Relaxed structures from a DFT study of these cases:
- rutile TiO2 with 2 Ga for Ti and 1 W for Ti in 8 formula units; lowest arrangement found, stress-free
- anatase TiO2 with 2 Ga for Ti and 1 W for Ti in 8 formula units; lowest arrangement found, stress-free
- α-PbO2-type TiO2 with 2 Ga for Ti and 1 W for Ti in 8 formula units; lowest arrangement found, stress-free

They can include metastable forms, forms that only their symmetry keeps from distorting, and reference structures, such as a clean host or a free molecule. Many lattices were held, and may come from another functional. Learned potentials proposed many of the starting structures, and made any amorphous part.

A crystal, started in the rutile structure (Ga2Ti5WO16), loosely relaxed in PBEsol with the lattice free:
{"group": "Imm2", "cell": {"a": 6.442, "b": 11.846, "c": 6.581}, "sites": [["Ga", "4d", 0, 0.2423, 0.4931], ["O", "4c", 0.1937, 0.5, 0.0044], ["O", "4c", 0.2026, 0, 0.9995], ["O", "4d", 0, 0.1205, 0.2966], ["O", "4d", 0, 0.123, 0.6985], ["O", "4d", 0, 0.3786, 0.311], ["O", "4d", 0, 0.3789, 0.6996], ["O", "8e", 0.1946, 0.2514, 0.0013], ["Ti", "2a", 0, 0, 0.4718], ["Ti", "4d", 0, 0.1322, 0.977], ["Ti", "4d", 0, 0.3758, 0.0276], ["W", "2b", 0, 0.5, 0.529]]}

A crystal, started in the rutile structure (2 Ga, 16 O, 5 Ti and 1 W atoms), loosely relaxed in PBEsol with the lattice free:
24
Lattice="4.5825 4.5824 0.0025 4.6273 -4.6272 0 -4.6064 0.0209 -5.9156" pbc="T T T"
W 4.555 -0.074 -5.9
Ti 0.081 0.085 -5.903
O 3.717 0.878 -4.486
Ga 2.296 2.297 -4.46
O 0.876 3.718 -4.486
Ga 2.289 -2.335 -4.415
O 0.883 -0.9 -4.43
O -0.903 0.886 -4.43
Ti -0.069 -0.065 -3.072
O 3.22 -1.405 -2.954
O 1.369 1.372 -2.95
O 1.399 -3.226 -2.928
Ti 4.671 0.052 -2.867
O 3.185 3.188 -2.919
Ti 2.193 2.201 -1.56
Ti 2.435 -2.194 -1.483
O 5.508 -0.933 -1.484
O 3.692 0.884 -1.483
O 3.733 -3.723 -1.416
O 0.902 -0.893 -1.416
O 3.221 -1.404 -0.027
O 1.376 1.378 -0.017
O 5.99 1.365 -0.025
O 3.204 3.207 -0.007

A crystal, started in the rutile structure (Ga2Ti5WO16), loosely relaxed in PBEsol with the lattice free:
{"group": "Cm", "cell": {"a": 13.538, "b": 6.454, "c": 6.561, "beta": 118.9}, "sites": [["Ga", "2a", 0.0033, 0, 0.0105], ["Ga", "2a", 0.3756, 0, 0.883], ["O", "2a", 0.1291, 0.5, 0.4322], ["O", "2a", 0.1295, 0, 0.9325], ["O", "2a", 0.1302, 0, 0.3369], ["O", "2a", 0.1302, 0.5, 0.824], ["O", "2a", 0.37, 0.5, 0.6774], ["O", "2a", 0.3705, 0.5, 0.0678], ["O", "2a", 0.3747, 0, 0.5739], ["O", "2a", 0.3764, 0, 0.1868], ["O", "4b", 0.0002, 0.1957, 0.5038], ["O", "4b", 0.0034, 0.3011, 0.0045], ["O", "4b", 0.2495, 0.2022, 0.753], ["O", "4b", 0.2506, 0.3051, 0.252], ["Ti", "2a", 0.1167, 0.5, 0.104], ["Ti", "2a", 0.1168, 0, 0.6243], ["Ti", "2a", 0.2418, 0, 0.2472], ["Ti", "2a", 0.3676, 0.5, 0.3516], ["Ti", "2a", 0.4845, 0, 0.4919], ["W", "2a", 0.2472, 0.5, 0.7315]]}

A crystal, started in the rutile structure (Ga2Ti5WO16), loosely relaxed in PBEsol with the lattice free:
{"group": "Cm", "cell": {"a": 13.47, "b": 6.558, "c": 6.456, "beta": 118.57}, "sites": [["Ga", "2a", 0.2529, 0.5, 0.7643], ["Ga", "2a", 0.4939, 0.5, 0.0006], ["O", "2a", 0.1206, 0.5, 0.4351], ["O", "2a", 0.1223, 0.5, 0.831], ["O", "2a", 0.1231, 0, 0.3332], ["O", "2a", 0.1243, 0, 0.9359], ["O", "2a", 0.3716, 0, 0.575], ["O", "2a", 0.3727, 0, 0.1863], ["O", "2a", 0.3728, 0.5, 0.6796], ["O", "2a", 0.3745, 0.5, 0.0881], ["O", "4b", 0.0036, 0.1946, 0.5164], ["O", "4b", 0.2436, 0.1933, 0.7541], ["O", "4b", 0.2467, 0.3038, 0.2571], ["O", "4b", 0.497, 0.1922, 0.0067], ["Ti", "2a", 0.0053, 0.5, 0.53], ["Ti", "2a", 0.1244, 0.5, 0.1464], ["Ti", "2a", 0.2539, 0, 0.2503], ["Ti", "2a", 0.3673, 0.5, 0.3766], ["Ti", "2a", 0.3843, 0, 0.8918], ["W", "2a", 0.1263, 0, 0.6291]]}

A crystal, started in the rutile structure (Ga2Ti5WO16), loosely relaxed in PBEsol with the lattice free:
{"group": "Imm2", "cell": {"a": 6.46, "b": 11.851, "c": 6.542}, "sites": [["Ga", "4d", 0, 0.2423, 0.4941], ["O", "4c", 0.1933, 0.5, 0.9995], ["O", "4c", 0.2028, 0, 0.9989], ["O", "4d", 0, 0.1207, 0.2956], ["O", "4d", 0, 0.1217, 0.698], ["O", "4d", 0, 0.3783, 0.6953], ["O", "4d", 0, 0.3795, 0.3064], ["O", "8e", 0.1946, 0.2514, 0], ["Ti", "2a", 0, 0, 0.5183], ["Ti", "4d", 0, 0.1321, 0.0099], ["Ti", "4d", 0, 0.3761, 0.0186], ["W", "2b", 0, 0.5, 0.521]]}

A crystal, started in the rutile structure (Ga2Ti5WO16), relaxed in PBEsol with the lattice free:
{"group": "C2", "cell": {"a": 13.462, "b": 6.577, "c": 6.448, "beta": 118.6}, "sites": [["Ga", "4c", 0.126, 0.883, 0.6258], ["O", "4c", 0.0001, 0.8801, 0.7019], ["O", "4c", 0.0001, 0.3784, 0.8062], ["O", "4c", 0.1208, 0.0715, 0.1214], ["O", "4c", 0.1208, 0.6834, 0.1208], ["O", "4c", 0.1239, 0.5741, 0.6246], ["O", "4c", 0.1245, 0.1879, 0.6251], ["O", "4c", 0.2479, 0.3796, 0.0506], ["O", "4c", 0.2481, 0.379, 0.4467], ["Ti", "2b", 0, 0.3774, 0.5], ["Ti", "4c", 0.1267, 0.3644, 0.1388], ["Ti", "4c", 0.2393, 0.385, 0.748], ["W", "2a", 0, 0.8634, 0]]}

A crystal, started in the rutile structure (Ga2Ti5WO16), relaxed in r2SCAN+rVV10 with the lattice free:
{"group": "C2", "cell": {"a": 13.477, "b": 6.553, "c": 6.428, "beta": 118.48}, "sites": [["Ga", "4c", 0.1259, 0.8824, 0.6259], ["O", "4c", 0, 0.8803, 0.2982], ["O", "4c", 0.0001, 0.3785, 0.1943], ["O", "4c", 0.1206, 0.6834, 0.1205], ["O", "4c", 0.1208, 0.0716, 0.121], ["O", "4c", 0.1239, 0.575, 0.6244], ["O", "4c", 0.1246, 0.1868, 0.6249], ["O", "4c", 0.2483, 0.3793, 0.0508], ["O", "4c", 0.2483, 0.379, 0.4465], ["Ti", "2b", 0, 0.3765, 0.5], ["Ti", "4c", 0.127, 0.3651, 0.1336], ["Ti", "4c", 0.2391, 0.3852, 0.7438], ["W", "2a", 0, 0.8633, 0]]}

A crystal, started in the rutile structure (Ga2Ti5WO16), relaxed in LDA with the lattice free:
{"group": "C2/m", "cell": {"a": 13.356, "b": 6.5, "c": 6.401, "beta": 118.62}, "sites": [["Ga", "4i", 0.1259, 0.5, 0.6257], ["O", "4i", 0, 0.5, 0.7013], ["O", "4i", 0.0002, 0, 0.806], ["O", "4i", 0.2482, 0, 0.0505], ["O", "4i", 0.2485, 0, 0.4476], ["O", "8j", 0.121, 0.305, 0.1212], ["O", "8j", 0.1243, 0.1943, 0.6246], ["Ti", "2c", 0, 0, 0.5], ["Ti", "4i", 0.127, 0, 0.1357], ["Ti", "4i", 0.2399, 0, 0.746], ["W", "2b", 0, 0.5, 0]]}

A crystal, started in the columbite structure (Ga2Ti5WO16), loosely relaxed in PBEsol with the lattice free:
{"group": "C2", "cell": {"a": 9.101, "b": 11.079, "c": 4.89, "beta": 90.2}, "sites": [["Ga", "2a", 0, 0.4218, 0], ["Ga", "2b", 0, 0.0869, 0.5], ["O", "4c", 0.1131, 0.0562, 0.8335], ["O", "4c", 0.1132, 0.9412, 0.3184], ["O", "4c", 0.1152, 0.4416, 0.336], ["O", "4c", 0.1166, 0.5614, 0.8282], ["O", "4c", 0.1309, 0.8103, 0.8347], ["O", "4c", 0.1359, 0.6904, 0.3284], ["O", "4c", 0.1369, 0.3076, 0.8334], ["O", "4c", 0.1379, 0.1949, 0.3271], ["Ti", "2b", 0, 0.5901, 0.5], ["Ti", "4c", 0.2293, 0.3309, 0.5088], ["Ti", "4c", 0.2463, 0.1599, 0.9971], ["W", "2a", 0, 0.9105, 0]]}

A crystal, started in the columbite structure (2 Ga, 16 O, 5 Ti and 1 W atoms), loosely relaxed in PBEsol with the lattice free:
24
Lattice="0.0052 0.0006 4.8923 4.5239 5.5084 0.0055 -4.5713 5.5477 -0.0041" pbc="T T T"
O -1.245 2.13 0.428
O -1.071 4.903 0.433
O -1.284 7.691 0.4
O 3.478 4.913 0.461
Ga 0.023 6.411 1.243
Ti -0.155 1.001 1.325
Ti -2.408 3.763 1.272
Ti 2.263 3.826 1.302
O 1.237 2.138 2.144
O -3.542 4.934 2.064
O 1.019 4.895 2.124
O 1.186 7.686 2.098
O -1.248 3.478 2.873
O -1.113 6.223 2.912
O 3.462 6.217 2.893
O -1.307 8.944 2.892
W -2.258 7.389 3.723
Ti 2.108 7.41 3.716
Ga -0.048 10.184 3.708
Ti -0.06 4.523 3.767
O 1.002 6.184 4.488
O -3.488 6.272 4.519
O 1.196 8.958 4.544
O 1.227 3.407 4.567

A crystal, started in the columbite structure (2 Ga, 16 O, 5 Ti and 1 W atoms), loosely relaxed in PBEsol with the lattice free:
24
Lattice="0.0043 -0.0033 4.8908 4.5606 5.5437 0.0004 -4.5325 5.5203 -0.0077" pbc="T T T"
O -1.221 2.123 0.446
O -1.069 4.9 0.417
O 3.505 4.954 0.429
O -1.242 7.678 0.47
W -0.007 1.01 1.244
Ti -2.303 3.788 1.262
Ti 2.32 3.811 1.258
Ti -0.112 6.483 1.278
O 1.171 2.124 2.059
O -3.528 4.924 2.059
O 1.017 4.883 2.071
O 1.223 7.673 2.068
O 3.5 6.225 2.803
O -1.254 8.956 2.82
O -1.255 3.44 2.855
O -1.046 6.184 2.857
Ti -0.001 4.585 3.675
Ti 2.105 7.422 3.664
Ga -2.204 7.464 3.719
Ga -0.004 10.111 3.684
O 1.208 3.45 4.534
O 1.033 6.208 4.511
O 1.269 8.935 4.54
O -3.532 6.186 4.571

A crystal, started in the columbite structure (Ga2Ti5WO16), loosely relaxed in PBEsol with the lattice free:
{"group": "C2", "cell": {"a": 9.08, "b": 11.063, "c": 4.9, "beta": 90.15}, "sites": [["Ga", "4c", 0.2499, 0.3365, 0.0037], ["O", "4c", 0.1112, 0.4464, 0.1733], ["O", "4c", 0.1138, 0.9448, 0.1723], ["O", "4c", 0.1142, 0.5609, 0.6772], ["O", "4c", 0.1158, 0.0625, 0.6704], ["O", "4c", 0.13, 0.6899, 0.1642], ["O", "4c", 0.1348, 0.193, 0.1689], ["O", "4c", 0.1352, 0.8099, 0.6633], ["O", "4c", 0.1363, 0.3094, 0.667], ["Ti", "2a", 0, 0.0714, 0], ["Ti", "2b", 0, 0.4081, 0.5], ["Ti", "2b", 0, 0.9096, 0.5], ["Ti", "4c", 0.2358, 0.1692, 0.4863], ["W", "2a", 0, 0.5848, 0]]}

A crystal, started in the columbite structure (2 Ga, 16 O, 5 Ti and 1 W atoms), loosely relaxed in PBEsol with the lattice free:
24
Lattice="0.0025 -0.0035 4.8903 4.5208 5.518 -0.0015 -4.571 5.5597 -0.0062" pbc="T T T"
O -1.207 2.141 0.421
O -1.067 4.893 0.393
O 3.522 4.929 0.407
O -1.237 7.64 0.39
W -0.041 0.967 1.2
Ga 2.297 3.721 1.223
Ti -2.316 3.814 1.246
Ti -0.025 6.394 1.231
O 1.182 2.062 2.036
O 1.2 7.659 2.042
O -3.525 4.927 2.056
O 1.002 4.897 2.053
O -1.249 3.429 2.835
O -1.06 6.188 2.838
O 3.466 6.188 2.773
O -1.285 8.914 2.84
Ti 2.109 7.448 3.631
Ti 0.063 4.539 3.653
Ti -2.134 7.445 3.684
Ga -0.06 10.113 3.674
O 1.22 3.424 4.496
O -3.538 6.229 4.539
O 1.032 6.184 4.496
O 1.231 8.917 4.513

A crystal, started in the columbite structure (2 Ga, 16 O, 5 Ti and 1 W atoms), relaxed in PBEsol with the lattice free:
24
Lattice="-0.003 -0.0062 4.8991 4.5678 5.5416 -0.0096 -4.5208 5.5027 -0.0042" pbc="T T T"
O -1.026 4.857 0.437
O 3.575 4.928 0.431
O -1.181 2.09 0.482
O -1.174 7.631 0.486
W 0.028 0.929 1.248
Ga 2.313 3.69 1.237
Ti -2.187 3.742 1.305
Ti -0.051 6.426 1.304
O 1.196 2.053 2.089
O -3.479 4.868 2.105
O 1.052 4.856 2.093
O 1.282 7.631 2.084
O 3.551 6.178 2.848
O -1.22 3.397 2.887
O -0.997 6.163 2.882
O -1.169 8.939 2.889
Ti 0.103 4.572 3.666
Ga -2.17 7.413 3.747
Ti 2.178 7.356 3.661
Ti 0.015 10.012 3.718
O 1.243 3.411 4.524
O 1.09 6.178 4.536
O 1.298 8.915 4.545
O -3.483 6.148 4.593

A crystal, started in the columbite structure (2 Ga, 16 O, 5 Ti and 1 W atoms), loosely relaxed in r2SCAN+rVV10 with the lattice free:
24
Lattice="-0.0019 -0.0064 4.8959 4.561 5.5385 -0.0089 -4.5125 5.4982 -0.0054" pbc="T T T"
O -1.027 4.858 0.436
O 3.566 4.928 0.431
O -1.172 2.088 0.476
O -1.171 7.635 0.482
W 0.036 0.938 1.245
Ga 2.312 3.695 1.236
Ti -2.186 3.742 1.301
Ti -0.054 6.429 1.304
O 1.194 2.055 2.092
O -3.471 4.868 2.103
O 1.059 4.855 2.094
O 1.277 7.63 2.084
O 3.548 6.168 2.843
O -1.212 3.387 2.882
O -1.003 6.156 2.88
O -1.168 8.926 2.884
Ti 0.106 4.564 3.664
Ti 2.177 7.345 3.658
Ga -2.165 7.408 3.746
Ti 0.009 10 3.714
O 1.241 3.4 4.526
O 1.093 6.167 4.536
O 1.295 8.904 4.542
O -3.469 6.141 4.594

A crystal, started in the columbite structure (2 Ga, 16 O, 5 Ti and 1 W atoms), loosely relaxed in LDA with the lattice free:
24
Lattice="-0.0015 -0.0056 4.8621 4.5262 5.4861 -0.0077 -4.4847 5.4517 -0.0049" pbc="T T T"
O -1.019 4.811 0.431
O 3.536 4.879 0.433
O -1.179 2.075 0.474
O -1.167 7.559 0.48
W 0.03 0.919 1.237
Ga 2.289 3.647 1.23
Ti -2.173 3.699 1.294
Ti -0.047 6.362 1.293
O 1.193 2.04 2.077
O -3.451 4.826 2.09
O 1.044 4.811 2.074
O 1.268 7.564 2.065
O 3.517 6.116 2.836
O -1.21 3.358 2.87
O -0.993 6.1 2.865
O -1.165 8.853 2.864
Ti 0.098 4.533 3.642
Ti 2.165 7.289 3.636
Ga -2.152 7.343 3.717
Ti 0.01 9.918 3.691
O 1.231 3.373 4.492
O -3.451 6.09 4.549
O 1.079 6.115 4.506
O 1.282 8.831 4.514
